Relaxed structures: La2SSe2

One point defect at a time was put into La2SSe2: Se vacancy; S-on-Se antisite; La vacancy (3-fold site). The perfect cell has 35 atoms. Its lattice was held, and the atoms relaxed.

A neutral Se vacancy in La2SSe2 (P-6m2), 35-atom cell, spin-polarized, relaxed in PBE (Quantum ESPRESSO):
{"group": "P3", "cell": {"a": 12.271, "c": 9.444}, "sites": [["La", "1b", "1/3", "2/3", 0.632], ["La", "1c", "2/3", "1/3", 0.9836], ["La", "3d", 0.0557, 0.811, 0.4919], ["La", "3d", 0.0559, 0.6124, 0.0037], ["La", "3d", 0.2416, 0.0487, 0.9884], ["La", "3d", 0.4757, 0.0845, 0.4898], ["S", "1a", 0, 0, 0.5026], ["S", "3d", 0.1689, 0.4611, 0.4831], ["S", "3d", 0.4253, 0.2779, 0.4944], ["Se", "1b", "1/3", "2/3", 0.9553], ["Se", "3d", 0.0456, 0.8177, 0.1716], ["Se", "3d", 0.0491, 0.8092, 0.8132], ["Se", "3d", 0.4743, 0.0867, 0.8105], ["Se", "3d", 0.4756, 0.1013, 0.1702]]}

A neutral S-on-Se antisite in La2SSe2 (P-6m2), 35-atom cell, relaxed in PBE (Quantum ESPRESSO):
{"group": "P3", "cell": {"a": 12.271, "c": 9.444}, "sites": [["La", "1b", "1/3", "2/3", 0.4603], ["La", "1c", "2/3", "1/3", 0.0051], ["La", "3d", 0.0516, 0.8112, 0.5], ["La", "3d", 0.1002, 0.6203, 0.9928], ["La", "3d", 0.2388, 0.0487, 0.0016], ["La", "3d", 0.4762, 0.0934, 0.5015], ["S", "1a", 0, 0, 0.4847], ["S", "1b", "1/3", "2/3", 0.1603], ["S", "3d", 0.1467, 0.4353, 0.5298], ["S", "3d", 0.4266, 0.2838, 0.4939], ["Se", "1b", "1/3", "2/3", 0.8166], ["Se", "3d", 0.0463, 0.8115, 0.8243], ["Se", "3d", 0.0548, 0.8091, 0.1762], ["Se", "3d", 0.4726, 0.088, 0.178], ["Se", "3d", 0.4791, 0.1001, 0.8262]]}

A neutral La vacancy (3-fold site) in La2SSe2 (P-6m2), 35-atom cell, relaxed in PBE (Quantum ESPRESSO):
{"group": "P-6", "cell": {"a": 12.271, "c": 9.444}, "sites": [["La", "1e", "2/3", "1/3", 0], ["La", "3j", 0.0747, 0.6152, 0], ["La", "3j", 0.2365, 0.0431, 0], ["La", "3k", 0.0628, 0.8129, 0.5], ["La", "3k", 0.4746, 0.0806, 0.5], ["S", "1b", 0, 0, 0.5], ["S", "3k", 0.1575, 0.45, 0.5], ["S", "3k", 0.4219, 0.2746, 0.5], ["Se", "2h", "1/3", "2/3", 0.1289], ["Se", "6l", 0.0409, 0.8083, 0.1727], ["Se", "6l", 0.4783, 0.0981, 0.1728]]}
